Relaxed point defects in Sr2PtTiO6 (I4/m)

Each is one defect in a periodic cell, named by the atoms that it adds and removes. Nearby atoms may have rearranged, and its site needn't be the most stable one. Unless it was free, the lattice is the bulk crystal's, which may come from another functional.

One interstitial Cu atom (CuO36Pt6Sr12Ti6, charge +1), loosely relaxed in r2SCAN:
61
Lattice="8.2927 -2.7642 -3.9562 2.7642 8.2927 -3.9562 8.2927 2.7642 3.9562" pbc="T T T"
Sr 8.309 5.563 -5.972
O 10.952 5.378 -5.93
O 7.186 1.148 -4.219
O 7.076 6.733 -4.131
O 12.561 6.774 -4.131
O 9.888 7.064 -4.092
O 9.923 1.519 -3.952
Pt 8.368 2.798 -3.96
O 6.751 3.995 -4.03
Ti 11.015 5.519 -4.033
O 15.427 7.043 -3.978
Pt 2.809 8.242 -3.966
O 12.254 4.01 -3.937
O 14.977 4.386 -3.855
Ti 5.582 5.545 -3.936
O 4.366 7.022 -3.885
O 9.612 -1.276 -3.79
O 9.532 4.375 -3.74
Sr 8.321 -0.01 -2.051
O 5.668 0.152 -2.061
Sr 5.534 2.75 -2.051
Cu 15.552 4.46 -2.095
Sr 11.079 8.332 -2.108
O 11.239 0.094 -2.024
O 2.776 2.589 -1.957
O 8.14 2.648 -1.977
O 13.645 2.581 -1.985
Sr 11.071 2.767 -1.983
Sr 2.848 5.486 -1.994
O 5.695 5.597 -2.011
O 11.02 5.725 -2.011
Sr 13.44 5.817 -1.988
O 16.963 5.851 -1.997
O 8.243 8.13 -1.994
Sr 5.554 8.299 -1.973
O 13.692 8.293 -1.987
Sr 8.31 5.535 -1.917
O 4.346 3.919 -0.183
O 9.864 9.474 -0.248
O 9.543 1.246 -0.132
O 15.072 1.228 -0.056
Ti 8.302 2.712 -0.081
Ti 13.823 2.739 -0.072
O 9.81 3.96 -0.107
O 12.645 4.289 -0.095
Ti 8.39 8.356 -0.091
Pt 5.565 -0.009 -0.047
Pt 11.095 0.007 -0.038
O 4.005 1.219 0.038
Ti 2.849 2.757 0.019
Pt 5.532 5.513 -0.006
Pt 11.053 5.528 -0.008
O 6.809 1.533 0.131
O 12.353 1.549 0.136
O 7.113 4.258 0.052
O 9.448 6.734 0.109
O 12.329 7.073 0.065
O 8.517 2.687 1.944
Sr 5.564 2.777 1.93
Sr 11.136 2.701 2.009
Sr 8.593 5.098 1.997

One interstitial Cu atom (CuO36Pt6Sr12Ti6, charge +3), loosely relaxed in r2SCAN:
61
Lattice="8.2927 -2.7642 -3.9562 2.7642 8.2927 -3.9562 8.2927 2.7642 3.9562" pbc="T T T"
Pt 11.046 5.508 -7.876
Sr 8.251 5.499 -5.903
O 10.962 5.489 -5.895
Sr 13.771 5.571 -5.918
O 7.178 1.109 -4.112
Pt 13.798 2.768 -3.97
O 6.715 3.99 -3.998
O 12.222 4.01 -3.968
Ti 10.987 5.517 -3.999
O 7.04 6.747 -4.007
O 12.509 6.814 -4.046
O 9.824 7.048 -3.985
Ti 11.119 0.014 -3.89
O 9.883 1.517 -3.924
Pt 8.309 2.763 -3.916
O 9.476 4.346 -3.901
Ti 5.532 5.564 -3.894
O 4.299 7.032 -3.868
O 15.383 7.045 -3.944
Pt 8.288 8.294 -3.942
O 9.597 -1.285 -3.84
O 14.926 4.422 -3.772
Sr 8.335 -0.04 -1.967
O 11.14 0.049 -1.991
O 5.586 0.088 -1.977
Sr 5.511 2.786 -1.967
Sr 11.042 2.816 -1.961
O 13.824 2.867 -1.959
Cu 15.197 4.144 -1.965
O 16.566 5.423 -1.97
Sr 2.774 5.479 -1.97
O 5.593 5.528 -1.99
Sr 8.305 5.505 -1.964
O 10.985 5.577 -1.999
Sr 13.41 5.932 -1.955
O 8.23 8.204 -1.95
Sr 11.036 8.351 -2.027
O 13.743 8.371 -1.956
O 2.829 2.714 -1.929
O 8.226 2.767 -1.939
O 9.512 1.259 -0.056
Ti 8.351 8.341 -0.097
Pt 11.059 0.021 -0.01
O 15.016 1.248 0.011
O 12.317 1.564 0.025
Ti 8.284 2.729 -0.032
O 4.341 3.947 -0.034
O 9.836 3.94 0.033
O 12.653 4.297 -0.008
Pt 11.054 5.527 0.014
O 9.454 6.758 0.036
O 12.272 7.114 -0.006
O 9.789 9.493 0.009
O 3.99 1.247 0.06
O 6.772 1.549 0.077
Ti 13.754 2.716 0.126
O 7.102 4.307 0.069
O 8.364 2.686 1.984
Sr 5.561 2.796 1.972
Sr 8.695 5.128 1.98
Sr 11.068 2.707 2.057

One interstitial Cu atom (CuO36Pt6Sr12Ti6, charge -1), loosely relaxed in r2SCAN:
61
Lattice="8.2927 -2.7642 -3.9562 2.7642 8.2927 -3.9562 8.2927 2.7642 3.9562" pbc="T T T"
O 11.08 5.486 -5.9
Sr 8.351 5.608 -5.857
O 9.892 1.51 -4.023
Pt 8.319 2.738 -3.973
O 9.56 4.301 -4.037
O 14.873 5.103 -3.973
Ti 11.155 5.509 -3.96
Ti 16.572 5.805 -3.976
O 12.626 6.716 -3.968
O 4.34 7.029 -4.017
O 9.876 7.031 -3.953
O 15.681 7.479 -3.97
O 7.068 1.182 -3.895
Pt 13.745 2.7 -3.947
O 12.192 3.948 -3.93
O 6.75 3.989 -3.885
Ti 5.509 5.506 -3.912
O 7.085 6.665 -3.893
Pt 2.785 8.274 -3.932
Pt 8.288 8.286 -3.937
O 9.508 -1.219 -3.765
Sr 8.42 5.385 -2.254
O 5.495 -0.045 -1.985
O 11.116 0.092 -1.979
O 2.607 2.564 -1.963
Sr 5.571 2.704 -2.037
O 8.368 2.694 -1.965
Sr 11.062 2.727 -2.009
Sr 2.739 5.472 -1.975
O 5.447 5.519 -2.009
O 11.064 5.524 -2.011
O 16.593 5.588 -2.009
Sr 5.437 8.249 -2.042
Sr 11.048 8.244 -1.953
Sr 8.282 -0.002 -1.901
O 13.818 2.711 -1.923
Sr 13.802 5.549 -1.889
O 13.867 8.231 -1.929
O 8.395 8.391 -1.946
Sr 16.669 2.644 -1.623
O 4.316 3.557 -0.161
O 6.723 1.612 -0.051
O 9.892 3.831 -0.06
Pt 11.104 0.022 0.018
O 3.821 1.023 0.034
O 15.055 1.251 0.038
O 12.204 1.671 0.023
Ti 2.803 2.681 0.027
Ti 13.791 2.741 -0.003
Ti 8.324 2.756 -0.002
O 7.171 4.307 -0.037
O 12.674 4.3 0.004
Pt 11.031 5.471 0.006
Cu 7.605 6.318 0.029
O 9.44 6.702 0.009
O 12.259 7.067 0.022
O 9.952 9.447 0.003
O 9.415 1.124 0.07
Sr 5.6 2.839 1.875
Sr 11.052 2.713 1.978
O 8.302 2.795 1.965

One interstitial Cu atom (CuO36Pt6Sr12Ti6, atomic moments summing to 1 μB), loosely relaxed in r2SCAN:
61
Lattice="8.2927 -2.7642 -3.9562 2.7642 8.2927 -3.9562 8.2927 2.7642 3.9562" pbc="T T T"
O 11.09 5.493 -5.904
Sr 8.338 5.595 -5.888
O 9.567 4.284 -4.062
O 9.856 1.48 -4.007
Pt 8.308 2.737 -3.971
Pt 13.737 2.705 -3.959
O 14.875 4.945 -3.96
Ti 11.153 5.507 -3.973
Ti 16.57 5.749 -3.965
O 12.63 6.705 -3.972
O 4.337 7.03 -4.016
O 9.866 7.022 -3.954
O 15.621 7.393 -3.974
O 7.045 1.194 -3.9
O 12.182 3.933 -3.932
O 6.755 4.004 -3.889
Ti 5.504 5.508 -3.93
O 7.073 6.704 -3.932
Pt 2.786 8.273 -3.934
Pt 8.301 8.29 -3.94
O 9.554 -1.242 -3.778
Sr 8.418 5.394 -2.309
Sr 5.483 8.272 -2.056
O 5.515 -0.024 -1.986
O 11.114 0.083 -1.979
O 2.652 2.604 -1.953
Sr 5.548 2.721 -2.012
O 8.357 2.698 -1.961
Sr 11.057 2.735 -1.994
Sr 2.726 5.478 -1.973
O 5.466 5.539 -2.016
O 11.059 5.513 -2.012
O 16.585 5.568 -2.01
Sr 8.277 -0.008 -1.912
O 13.806 2.709 -1.931
Sr 13.802 5.548 -1.887
Sr 11.042 8.242 -1.948
O 13.851 8.228 -1.933
O 8.358 8.348 -1.944
Sr 16.677 2.645 -1.594
O 4.277 3.74 -0.12
Pt 11.093 0.013 0.019
O 3.909 1.13 0.028
O 15.057 1.257 0.035
O 6.742 1.605 -0.028
O 12.22 1.645 0.041
Ti 2.799 2.711 0.039
Ti 8.341 2.727 0.006
Ti 13.792 2.745 0.003
O 9.861 3.874 -0.044
O 7.155 4.321 -0.047
O 12.648 4.293 0.009
Pt 11.035 5.478 0.007
Cu 7.67 6.197 0.022
O 9.474 6.74 0.014
O 12.269 7.061 0.021
O 9.913 9.472 -0.005
O 9.431 1.146 0.063
Sr 5.589 2.821 1.906
Sr 11.075 2.735 1.998
O 8.297 2.796 1.962

One interstitial Cu atom (CuO78Pt13Sr26Ti13, charge +2, atomic moments summing to 0.9 μB), relaxed in r2SCAN:
131
Lattice="11.0569 5.5284 0 8.2927 -8.2927 -3.9562 -2.7642 -2.7642 -11.8687" pbc="T T T"
Sr 5.513 -8.314 -13.869
O 8.224 -8.277 -13.885
Sr 8.231 -5.451 -13.873
Sr 11.055 -2.754 -13.857
O 13.824 -2.767 -13.872
Sr 10.654 -7.887 -13.808
O 5.52 -5.52 -13.826
Sr 13.806 -5.506 -13.839
O 11.021 -5.443 -13.824
Ti 5.589 0.053 -11.953
Pt 8.277 -8.297 -11.867
O 6.677 -7.11 -11.894
O 12.219 -7.076 -11.898
O 3.962 -6.702 -11.886
O 9.484 -6.676 -11.905
Ti 5.507 -5.587 -11.91
O 1.565 -4.384 -11.887
O 12.621 -4.356 -11.852
O -1.161 -3.973 -11.871
O 15.42 -3.972 -11.868
Pt 2.737 -2.781 -11.894
Pt 8.308 -2.76 -11.871
Pt 13.82 -2.765 -11.87
O 6.673 -1.567 -11.871
O 12.221 -1.557 -11.871
O 1.149 -1.547 -11.886
O 9.494 -1.155 -11.875
Ti 11.057 -0.006 -11.865
O 7.091 1.157 -11.858
Ti 11.075 -5.471 -11.827
O 7.1 -4.381 -11.834
O 4.365 -3.981 -11.838
O 9.907 -3.948 -11.844
O 3.888 -1.12 -11.758
Sr 5.53 -8.303 -9.882
O 8.292 -8.293 -9.866
O 5.563 -5.614 -9.914
Sr 8.353 -5.605 -9.866
Sr 2.778 -5.55 -9.899
O 11.063 -5.537 -9.912
Sr 13.839 -5.523 -9.868
Sr 5.93 -3.168 -9.932
O 8.361 -2.781 -9.853
O 13.817 -2.763 -9.867
Sr -0.027 -2.745 -9.91
O 2.765 -2.711 -9.882
Sr 11.072 -2.743 -9.869
Cu 4.147 -1.38 -9.886
O 5.529 -0.051 -9.897
Sr 8.319 -0.02 -9.87
O 11.06 0.004 -9.916
O 8.289 2.761 -9.866
O 4.406 -1.644 -8.017
Ti 8.29 -8.307 -7.901
O 9.829 -7.11 -7.928
O 7.102 -6.769 -7.889
Pt 5.524 -5.552 -7.9
Pt 11.062 -5.53 -7.911
O 3.928 -4.314 -7.923
O 9.49 -4.308 -7.897
O 14.989 -4.32 -7.907
O 1.202 -3.92 -7.924
O 12.276 -3.94 -7.894
O 17.801 -3.949 -7.904
Ti 8.35 -2.758 -7.86
Ti 13.818 -2.766 -7.919
O -1.202 -1.609 -7.906
O 9.871 -1.583 -7.898
O 15.36 -1.592 -7.927
O 1.62 -1.195 -7.91
O 7.144 -1.217 -7.895
O 12.654 -1.202 -7.91
Pt 5.556 0.018 -7.885
Pt 11.058 0.008 -7.911
O 9.454 1.21 -7.91
O 6.728 1.62 -7.894
Ti 8.292 2.769 -7.916
O 6.816 -4.003 -7.834
Ti 2.705 -2.814 -7.827
O 8.297 -8.312 -5.958
Sr 8.269 -5.53 -5.956
O 13.848 -2.753 -5.966
O 2.804 -2.733 -5.965
Sr 16.578 -2.728 -5.959
O 5.5 -5.541 -5.905
O 11.031 -5.549 -5.925
Sr 13.786 -5.514 -5.935
Sr 5.564 -2.778 -5.933
Sr 11.08 -2.764 -5.913
O 8.318 -2.745 -5.944
Sr 2.768 0.024 -5.92
O 5.512 -0.007 -5.902
Sr 8.302 0.009 -5.918
O 11.052 0.021 -5.912
Sr 13.828 -0.037 -5.913
O 8.302 2.768 -5.946
Sr 11.011 2.776 -5.908
O 9.478 -6.71 -3.971
Ti 5.53 -5.529 -3.953
Ti 11 -5.537 -4.009
O 7.073 -4.354 -3.976
O 12.533 -4.289 -4.037
O 4.36 -3.974 -3.963
O 9.859 -3.986 -3.972
Pt 2.772 -2.759 -3.958
Pt 8.287 -2.763 -3.957
Pt 13.825 -2.741 -3.971
O 17.751 -1.564 -3.961
O 1.178 -1.55 -3.967
O 6.7 -1.549 -3.959
O 12.247 -1.524 -3.982
Ti 5.53 0 -3.954
Ti 11.061 0.016 -3.97
O 7.082 1.167 -3.963
O 12.606 1.186 -3.967
O 4.358 1.549 -3.953
Pt 8.285 2.76 -3.954
O 15.422 -3.978 -3.947
O 3.977 -1.166 -3.948
O 9.521 -1.183 -3.941
O 15.044 -1.172 -3.944
O 9.879 1.55 -3.946
O 2.753 -2.767 -1.967
Sr 5.509 -2.77 -2.001
Sr 2.754 -0.009 -1.995
O 5.547 0.008 -2.009
Sr 8.292 -0.025 -1.991
O 11.058 0.002 -2.005
Sr 11.103 2.754 -2.005
O 8.253 2.734 -1.947
Pt 11.056 5.52 -0.002
